Relaxed structures: AlSb/InAs0.625Sb0.375 on InAs0.625Sb0.375(001)

Each layer is strained to the substrate's lattice, and an alloy is one quasirandom cell.

A superlattice of the two layers (Al24As17In24Sb31), relaxed in r2SCAN:
96
Lattice="8.8417 0 0 0 8.8417 0 0 0 36.9835" pbc="T T T"
Al 0 0.005 0.697
Al 0 4.415 0.712
Al 4.421 0.107 0.758
Al 4.421 4.314 0.773
Sb 2.195 0.017 2.251
Sb 6.647 0.017 2.251
Sb 2.195 4.402 2.263
Sb 6.647 4.402 2.263
Al 2.188 2.207 3.8
Al 6.654 2.207 3.8
Al 2.212 6.633 3.764
Al 6.63 6.633 3.764
Sb 0 2.208 5.345
Sb 4.421 2.208 5.304
Sb 0 6.632 5.299
Sb 4.421 6.632 5.298
Al 0 4.43 6.845
Al 4.421 4.421 6.832
Al 0 8.831 6.847
Al 4.421 8.84 6.834
Sb 2.213 4.424 8.368
Sb 6.628 4.424 8.368
Sb 2.213 8.838 8.368
Sb 6.628 8.838 8.368
Al 2.211 2.209 9.894
Al 6.631 2.209 9.894
Al 2.212 6.631 9.898
Al 6.63 6.631 9.898
Sb 0 2.208 11.425
Sb 4.421 2.208 11.425
Sb 0 6.632 11.426
Sb 4.421 6.632 11.423
Al 4.421 4.423 12.947
Al 0 -0.001 12.959
Al 0 4.42 12.953
Al 4.421 8.838 12.954
Sb 2.214 4.424 14.476
Sb 6.628 4.424 14.476
Sb 2.214 8.837 14.487
Sb 6.628 8.837 14.487
Al 2.223 2.216 16.005
Al 6.619 2.216 16.005
Al 2.21 6.625 16.021
Al 6.631 6.625 16.021
Sb 0 2.221 17.485
Sb 4.421 2.22 17.534
Sb 0 6.62 17.531
Sb 4.421 6.62 17.534
In 0 0.024 19.211
In 4.421 8.84 19.247
In 0 4.395 19.251
In 4.421 4.421 19.283
As 2.194 0.015 20.715
As 6.647 0.015 20.715
As 2.195 4.404 20.77
As 6.647 4.404 20.77
In 2.133 6.655 22.206
In 6.709 6.655 22.206
In 2.204 2.183 22.268
In 6.638 2.183 22.268
As 0 2.173 23.768
As 4.421 2.152 23.764
As 0 6.68 23.773
Sb 4.421 6.664 23.825
In 0 4.424 25.182
In 4.421 4.287 25.301
In 0 0.013 25.355
In 4.421 0.109 25.471
As 2.175 0.05 26.928
As 6.667 0.05 26.928
Sb 2.172 4.388 26.937
Sb 6.67 4.388 26.937
In 2.21 6.74 28.472
In 6.632 6.74 28.472
In 2.103 2.118 28.593
In 6.739 2.118 28.593
As 0 2.165 30.195
Sb 4.421 2.17 30.191
Sb 0 6.662 30.183
Sb 4.421 6.671 30.191
In 0 0.093 31.828
In 0 4.314 31.75
In 4.421 0.003 31.946
In 4.421 4.416 31.861
As 2.172 4.385 33.312
As 6.67 4.385 33.312
As 2.17 0.033 33.371
As 6.672 0.033 33.371
In 2.096 6.616 34.78
In 6.745 6.616 34.78
In 2.196 2.223 34.887
In 6.645 2.223 34.887
As 0 2.219 36.419
As 4.421 2.219 36.393
As 0 6.622 36.414
Sb 4.421 6.622 36.36
